Relaxed structures from a DFT study of C on Al's site next to interstitial H in Al2O3 (R-3c)

They can include metastable forms, forms that only their symmetry keeps from distorting, and reference structures, such as a clean host or a free molecule. Many lattices were held, and may come from another functional. Learned potentials proposed many of the starting structures, and made any amorphous part.

A supercell with the defect (75 Al, 1 C, 1 H and 114 O atoms, charge +2), relaxed in r2SCAN:
191
Lattice="4.7596 10.9917 -4.3321 7.1393 -9.6178 -4.3321 -11.8989 -1.374 -4.3321" pbc="T T T"
Al 0.02 -0.016 -11.077
Al -2.338 1.399 -10.687
Al -0.015 -2.741 -10.594
Al 2.37 1.381 -10.576
O -3.105 -5.376 -9.758
O 1.672 -2.863 -9.753
O -3.113 -2.836 -9.75
O -0.726 -1.249 -9.754
O 6.216 0.015 -9.75
O -3.28 0.063 -9.754
O -0.752 1.303 -9.756
O -3.034 3.003 -9.766
C -2.383 4.122 -9.781
O -1.09 4.117 -9.765
O -3.027 5.242 -9.77
O -0.934 -4.111 -9.749
O 4.033 -1.264 -9.74
O 1.452 0.001 -9.738
O 4.022 1.263 -9.74
O 1.595 2.856 -9.725
Al -4.744 -5.445 -8.964
Al -0.04 -5.497 -8.899
Al 2.392 -1.373 -8.892
Al -2.391 -1.35 -8.924
Al 7.144 -1.345 -8.899
Al 4.739 2.747 -8.905
Al -0.031 2.711 -8.831
Al -4.784 2.792 -8.834
Al -2.338 6.864 -8.835
Al -4.706 -8.247 -8.395
Al -2.383 -4.099 -8.425
Al 2.29 -4.122 -8.398
Al -4.769 0.027 -8.434
Al 0.01 -0.025 -8.426
Al 4.771 0 -8.4
Al 9.529 -0.017 -8.425
Al 2.352 4.11 -8.423
Al -4.738 8.23 -8.427
O -6.216 -5.495 -7.704
O 3.179 -5.481 -7.66
O -3.83 -9.633 -7.576
O -1.668 -8.357 -7.564
O 0.7 -6.754 -7.583
O -1.492 -5.493 -7.581
O -4.041 -4.21 -7.598
O 0.67 -4.221 -7.581
O 5.562 -4.151 -7.649
O 3.118 -2.672 -7.585
O -6.407 -2.617 -7.58
O -1.663 -2.624 -7.581
O 7.9 -2.601 -7.587
O 0.928 -1.386 -7.585
O 5.686 -1.368 -7.579
O 10.451 -1.37 -7.582
O -3.84 -1.344 -7.586
O -6.413 -0.096 -7.58
O -1.641 -0.12 -7.589
O 3.111 -0.12 -7.576
O 7.878 -0.086 -7.584
O -4.026 1.523 -7.599
O 0.712 1.468 -7.559
O 5.491 1.501 -7.572
O 10.268 1.48 -7.595
O 3.283 2.744 -7.577
O -6.234 2.764 -7.571
O 8.07 2.767 -7.562
O 0.682 4.004 -7.585
O 5.466 4.011 -7.584
O -6.43 5.606 -7.595
O 3.08 5.596 -7.579
O -3.814 6.839 -7.597
O 0.927 6.889 -7.593
O -6.389 8.118 -7.581
O -1.635 8.135 -7.571
O -4.022 9.719 -7.576
O -4.043 -6.758 -7.532
O -1.475 2.723 -7.516
O -4.047 4.028 -7.512
O -1.624 5.604 -7.516
Al -4.763 -2.722 -6.753
Al -2.395 1.31 -6.766
Al -2.381 4.12 -6.76
Al 4.735 5.486 -6.75
Al -2.401 -6.863 -6.722
Al 2.385 -6.8 -6.749
H 4.866 -6.79 -6.688
Al 4.782 -2.846 -6.718
Al -0.018 -2.74 -6.735
Al 9.522 -2.73 -6.737
Al -7.161 1.366 -6.735
Al 2.392 1.362 -6.731
Al 7.152 1.393 -6.734
Al -4.822 5.531 -6.745
Al 0.058 5.537 -6.746
Al -2.379 9.639 -6.73
Al -4.799 -5.465 -6.363
Al 7.131 6.824 -6.367
Al 2.38 -9.6 -6.257
Al -0.034 -5.502 -6.265
Al -7.148 -1.384 -6.253
Al -2.384 -1.393 -6.269
Al 2.395 -1.382 -6.256
Al 7.129 -1.348 -6.271
Al -9.518 2.754 -6.256
Al 4.765 2.752 -6.251
Al 2.388 6.878 -6.26
Al 0.017 2.687 -6.217
Al -4.835 2.768 -6.213
Al -2.335 6.924 -6.221
O -3.083 2.755 -5.489
O -0.876 4.169 -5.474
O -3.206 5.409 -5.513
O 4.034 -9.735 -5.426
O 6.433 -8.156 -5.442
O 1.654 -8.123 -5.413
O -0.959 -6.872 -5.411
O 3.899 -6.866 -5.384
O -3.174 -5.613 -5.412
O 1.619 -5.617 -5.449
O -5.516 -4.048 -5.427
O -0.752 -4.015 -5.413
O -8.038 -2.791 -5.4
O -3.32 -2.746 -5.424
O 1.444 -2.745 -5.424
O 6.228 -2.714 -5.442
O -10.232 -1.509 -5.411
O -5.495 -1.49 -5.412
O -0.74 -1.487 -5.417
O 4.026 -1.479 -5.403
O -7.866 0.106 -5.407
O -3.133 0.13 -5.437
O 1.653 0.108 -5.412
O 6.419 0.147 -5.415
O -0.943 1.35 -5.383
O -10.427 1.376 -5.401
O -5.688 1.38 -5.409
O 3.835 1.383 -5.409
O -7.88 2.633 -5.416
O 1.642 2.635 -5.407
O 6.433 2.687 -5.407
O 4.03 4.238 -5.41
O -5.544 4.268 -5.426
O 1.434 5.473 -5.421
O 6.262 5.495 -5.43
O 4.034 6.748 -5.422
O -0.682 6.78 -5.43
O 6.441 8.307 -5.42
O 1.657 8.357 -5.417
O 3.849 9.608 -5.416
O 6.418 -5.623 -5.315
O 4.04 -4.008 -5.317
Al 4.796 -8.3 -4.599
Al -2.401 -4.135 -4.585
Al 2.335 -4.128 -4.637
Al -9.508 -0.019 -4.565
Al -4.79 0.002 -4.567
Al 0.015 -0.024 -4.561
Al 4.762 0.015 -4.577
Al 2.374 4.11 -4.566
Al 4.779 8.238 -4.586
Al 4.768 -5.481 -4.369
Al -2.419 4.194 -4.198
Al 2.333 -6.908 -4.1
Al -0.019 -2.756 -4.092
Al -4.749 -2.727 -4.097
Al 4.738 -2.693 -4.092
Al -2.382 1.275 -4.129
Al -7.16 1.384 -4.075
Al 2.375 1.362 -4.074
Al 4.73 5.501 -4.096
Al 0.025 5.561 -4.07
O 5.485 -6.98 -3.367
O 3.115 -5.397 -3.392
O 0.907 -4.142 -3.27
O -4.028 -1.243 -3.258
O -1.458 -0.035 -3.256
O -4.014 1.299 -3.262
O 0.879 4.119 -3.254
O 3.086 5.384 -3.255
O -1.657 -2.868 -3.249
O 3.112 -2.873 -3.208
O 0.734 -1.277 -3.249
O -6.216 0.014 -3.247
O 3.302 -0.007 -3.233
O 0.722 1.267 -3.243
O -1.704 2.758 -3.191
O 3.093 2.862 -3.246
Al -2.379 -1.387 -2.404
Al 2.382 -1.394 -2.395
Al 0.011 2.764 -2.339
Al 0.017 -0.016 -1.931
